Relaxed structures from a DFT study of the reaction Si2H6* → 2 SiH3* on Si-terminated C54-TiSi2(111) precovered with 3.7 N(CH3)2 per nm²

They can include metastable forms and reference structures, such as a clean host or a free molecule. Learned potentials proposed many of the starting structures, and made any amorphous part.

A slab (C10H30N5Si48Ti24), relaxed in rev-vdW-DF2 with the first 30 atoms held:
117
Lattice="11.8869 0 0 -3.2621 11.4608 0 0 0 25" pbc="T T F"
Si 0.07 2.651 6
Si 6.014 2.651 6
Si 2.945 6.471 6
Si 8.889 6.471 6
Si -0.123 10.292 6
Si 5.82 10.292 6
Si 3.042 1.896 6.934
Si 8.986 1.896 6.934
Si -0.026 5.716 6.934
Si 5.917 5.716 6.934
Si 2.849 9.536 6.934
Si 8.792 9.536 6.934
Ti 5.072 0.384 7.256
Ti 11.016 0.384 7.256
Ti 2.004 4.204 7.256
Ti 7.947 4.204 7.256
Ti -1.065 8.024 7.256
Ti 4.879 8.024 7.256
Ti -0.968 3.448 8.19
Ti 4.975 3.448 8.19
Ti 1.907 7.269 8.19
Ti 7.85 7.269 8.19
Ti -1.162 11.089 8.19
Ti 4.782 11.089 8.19
Si 1.062 1.936 8.512
Si 7.005 1.936 8.512
Si 3.937 5.757 8.512
Si 9.88 5.757 8.512
Si 0.868 9.577 8.512
Si 6.812 9.577 8.512
Si 3.979 1.187 9.434
Si 9.954 1.213 9.448
Si 0.927 5.015 9.457
Si 6.871 5.035 9.455
Si -2.15 8.838 9.464
Si 3.794 8.843 9.455
Si 2.93 3.449 9.719
Si 8.856 3.456 9.732
Si -0.137 7.261 9.727
Si 5.802 7.287 9.743
Si 2.731 11.1 9.693
Si 8.685 11.088 9.716
Si -0.028 2.703 10.57
Si 5.911 2.723 10.583
Si 8.767 6.545 10.578
Si 2.841 6.559 10.592
Si -0.262 10.32 10.58
Si 5.7 10.332 10.562
Ti 2.005 1.166 11.105
Ti 7.949 1.168 11.074
Ti 4.872 5.02 11.125
Ti 1.792 8.846 11.118
Ti -1.083 5.014 11.162
Ti 7.734 8.853 11.186
Ti 4.924 0.32 11.861
Ti 10.931 0.407 11.874
Ti 1.926 4.19 11.924
Ti -1.141 8.057 11.899
Ti 7.818 4.192 11.989
Ti 4.765 8.047 11.985
Si 9.847 2.694 12.144
Si 3.969 2.679 12.189
Si 0.877 6.548 12.213
Si 6.888 6.551 12.229
Si -2.189 10.353 12.234
Si 3.783 10.38 12.197
Si 6.315 2.178 12.902
Si 0.293 2.517 12.949
Si 3.234 6.141 12.944
Si 9.193 6.184 13.073
Si 6.074 10.101 13.059
Si 0.075 10.244 13.189
N 7.066 3.31 14.098
N 3.856 7.432 14.073
H 1.975 8.429 14.093
H 5.306 4.464 14.313
H 8.735 2.034 14.448
H -0.495 5.184 14.536
H 5.716 6.565 14.58
H 8.365 9.773 14.717
N 9.561 6.195 14.804
C 2.823 8.231 14.757
N 6.351 10.38 14.783
C 6.112 4.055 14.934
N 0.095 10.192 14.941
C 8.127 2.779 14.977
H 4.759 0.289 15.065
C 4.903 7.116 15.059
H -1.287 8.627 15.084
H 3.247 9.195 15.075
H 4.418 11.133 15.148
H 8.783 3.603 15.299
C -1.113 5.603 15.343
H 7.796 7.194 15.345
H 6.635 4.873 15.449
C 7.648 10.219 15.419
H 5.319 8.058 15.452
H 5.663 3.392 15.7
H 2.453 7.692 15.651
C -0.705 9.292 15.739
C 5.341 10.883 15.693
C 0.889 11.114 15.729
C 8.671 6.723 15.816
H 8.059 11.19 15.761
H 7.68 2.306 15.871
H -0.509 6.346 15.896
H 4.497 6.522 15.901
H -1.356 4.781 16.047
H 8.959 0.332 16.211
H 3.509 0.314 16.345
H 7.565 9.559 16.305
H 9.174 7.485 16.441
H -0.069 8.661 16.394
H -1.407 9.844 16.397
H 1.571 10.574 16.418
H 8.319 5.925 16.501
H 5.096 10.137 16.477
